Relaxed structures from a DFT study of a vacancy of In next to interstitial H in InP (F-43m)

They can include metastable forms, forms that only their symmetry keeps from distorting, and reference structures, such as a clean host or a free molecule. Many lattices were held, and may come from another functional. Learned potentials proposed many of the starting structures, and made any amorphous part.

A supercell with the defect (1 H, 107 In and 108 P atoms, charge -2), relaxed in r2SCAN:
216
Lattice="0 0 17.7201 0 17.7203 0 -17.7203 0 0" pbc="T T T"
In -11.832 5.889 0.005
In 0.002 5.871 -0.001
In -0.003 11.833 0.001
In -5.888 17.718 0.002
In -14.87 2.852 0.086
H -0.743 16.981 0.741
P -16.444 1.283 1.293
P -4.415 1.507 1.447
P -16.214 13.307 1.445
P -10.344 1.475 1.472
P -13.315 4.406 1.463
P -7.386 4.431 1.473
P -1.472 4.397 1.473
P -16.245 7.377 1.472
P -10.343 7.379 1.473
P -4.424 7.378 1.479
P -13.291 10.336 1.473
P -7.385 10.336 1.478
P -1.473 10.334 1.473
P -10.344 13.297 1.478
P -4.429 13.291 1.469
P -7.386 16.247 1.473
P -13.328 16.25 1.47
P -1.561 16.162 1.559
In -14.841 0.11 2.849
In -17.612 2.883 2.852
In -11.827 2.953 2.95
In -5.893 2.953 2.937
In -2.93 5.881 2.93
In -11.818 8.862 2.95
In -5.9 8.856 2.95
In -14.77 11.83 2.935
In -8.866 11.822 2.949
In -2.947 11.816 2.946
In -11.843 14.793 2.928
In -5.904 14.774 2.946
In -8.867 0.006 2.95
In -2.967 0.058 2.966
In -14.766 5.894 2.95
In -8.86 5.903 2.95
In -17.715 8.854 2.95
In -17.664 14.755 2.966
P -13.3 1.47 4.419
P -7.379 1.482 4.423
P -1.447 1.508 4.415
P -16.25 4.423 4.421
P -10.339 4.431 4.428
P -4.427 4.433 4.427
P -13.29 7.382 4.428
P -7.382 7.383 4.428
P -1.478 7.379 4.424
P -16.239 10.343 4.422
P -10.338 10.34 4.427
P -4.428 10.34 4.428
P -13.289 13.295 4.425
P -7.381 13.293 4.427
P -1.469 13.292 4.428
P -10.344 16.242 4.423
P -16.214 16.276 4.413
P -4.429 16.252 4.429
In -11.823 0.005 5.895
In -5.908 0.006 5.908
In -0.003 -0.002 5.887
In -14.768 2.953 5.895
In -8.859 2.954 5.9
In -2.937 2.953 5.893
In -17.717 5.898 5.896
In -11.816 5.905 5.908
In -5.904 5.905 5.904
In -14.768 8.863 5.9
In -8.861 8.86 5.901
In -2.95 8.856 5.899
In -17.716 11.813 5.907
In -11.817 11.819 5.901
In -5.907 11.815 5.905
In -14.77 14.785 5.891
In -8.866 14.771 5.898
In -2.946 14.774 5.904
P -16.246 1.475 7.379
P -10.339 1.478 7.382
P -4.423 1.481 7.379
P -13.292 4.428 7.385
P -7.382 4.43 7.383
P -1.473 4.431 7.386
P -16.242 7.382 7.382
P -10.336 7.384 7.384
P -4.428 7.383 7.382
P -13.291 10.339 7.381
P -7.384 10.337 7.384
P -1.477 10.336 7.385
P -16.239 13.298 7.378
P -10.338 13.293 7.381
P -4.428 13.292 7.38
P -13.291 16.248 7.384
P -7.385 16.243 7.384
P -1.474 16.247 7.386
In -14.771 0.004 8.865
In -8.863 0.003 8.863
In -2.951 0.006 8.867
In -17.717 2.949 8.866
In -11.822 2.95 8.866
In -5.901 2.954 8.86
In -14.771 5.898 8.867
In -8.862 5.902 8.861
In -2.951 5.903 8.861
In -17.718 8.857 8.863
In -11.819 8.86 8.861
In -5.901 8.86 8.86
In -14.767 11.821 8.858
In -8.861 11.819 8.86
In -2.95 11.821 8.864
In -17.715 14.77 8.867
In -11.818 14.77 8.859
In -5.9 14.771 8.864
P -13.298 1.48 10.347
P -7.382 1.478 10.34
P -1.472 1.475 10.344
P -16.24 4.422 10.348
P -10.34 4.429 10.34
P -4.428 4.43 10.34
P -13.291 7.38 10.34
P -7.384 7.384 10.336
P -1.473 7.378 10.343
P -16.242 10.338 10.339
P -10.336 10.337 10.336
P -4.428 10.338 10.337
P -13.29 13.292 10.338
P -7.382 13.292 10.337
P -1.479 13.296 10.342
P -16.245 16.248 10.344
P -10.343 16.247 10.342
P -4.424 16.242 10.342
In -5.895 0.004 11.823
In 0.002 0.001 11.849
In -8.867 2.95 11.823
In -2.949 2.953 11.829
In -11.824 5.897 11.824
In -5.908 5.905 11.815
In -0.005 5.888 11.833
In -14.771 8.854 11.822
In -8.861 8.859 11.819
In -2.951 8.859 11.817
In -17.717 11.825 11.822
In -11.816 11.813 11.815
In -5.904 11.816 11.816
In -14.767 14.77 11.827
In -8.86 14.77 11.817
In -2.93 14.791 11.839
In -11.832 17.715 11.832
In -14.792 2.929 11.85
P -16.251 1.469 13.332
P -10.348 1.48 13.298
P -4.417 1.467 13.302
P -13.296 4.424 13.296
P -7.383 4.427 13.293
P -1.461 4.404 13.317
P -16.24 7.373 13.298
P -10.34 7.38 13.292
P -4.428 7.38 13.291
P -13.292 10.336 13.292
P -7.382 10.338 13.291
P -1.473 10.335 13.289
P -16.25 13.299 13.298
P -10.339 13.292 13.29
P -4.427 13.293 13.287
P -7.386 16.247 13.29
P -1.472 16.247 13.324
P -13.315 16.257 13.314
In -8.866 0.003 14.771
In -2.847 0.106 14.842
In -11.851 2.929 14.792
In -5.892 2.952 14.769
In -14.791 5.87 14.791
In -8.866 5.898 14.77
In -2.949 5.891 14.767
In -17.718 8.855 14.771
In -11.822 8.854 14.77
In -5.9 8.86 14.767
In -14.768 11.825 14.767
In -8.859 11.82 14.766
In -2.937 11.827 14.768
In -11.827 14.771 14.767
In -5.893 14.783 14.768
In -17.613 14.869 14.837
In -0.083 2.849 14.872
In -14.87 17.634 14.869
P -7.379 1.475 16.245
P -10.348 4.422 16.24
P -13.298 7.373 16.24
P -7.382 7.381 16.243
P -1.472 7.376 16.245
P -16.246 10.342 16.245
P -10.339 10.339 16.242
P -4.423 10.341 16.239
P -7.379 13.298 16.239
P -1.447 13.306 16.212
P -10.344 16.248 16.245
P -4.415 16.274 16.213
P -13.334 1.469 16.251
P -16.251 4.388 16.251
P -4.417 4.419 16.253
P -13.3 13.301 16.25
P -1.288 1.275 16.445
P -16.444 16.427 16.437
In -2.847 2.878 17.614
In -14.841 14.872 17.61
In -11.85 0.002 17.718
In -8.866 2.949 17.717
In -5.895 5.897 17.716
In -14.772 8.856 17.716
In -8.863 8.857 17.717
In -2.951 8.854 17.714
In -11.823 11.825 17.715
In -5.908 11.813 17.715
In -8.867 14.77 17.714
In -2.967 14.754 17.662
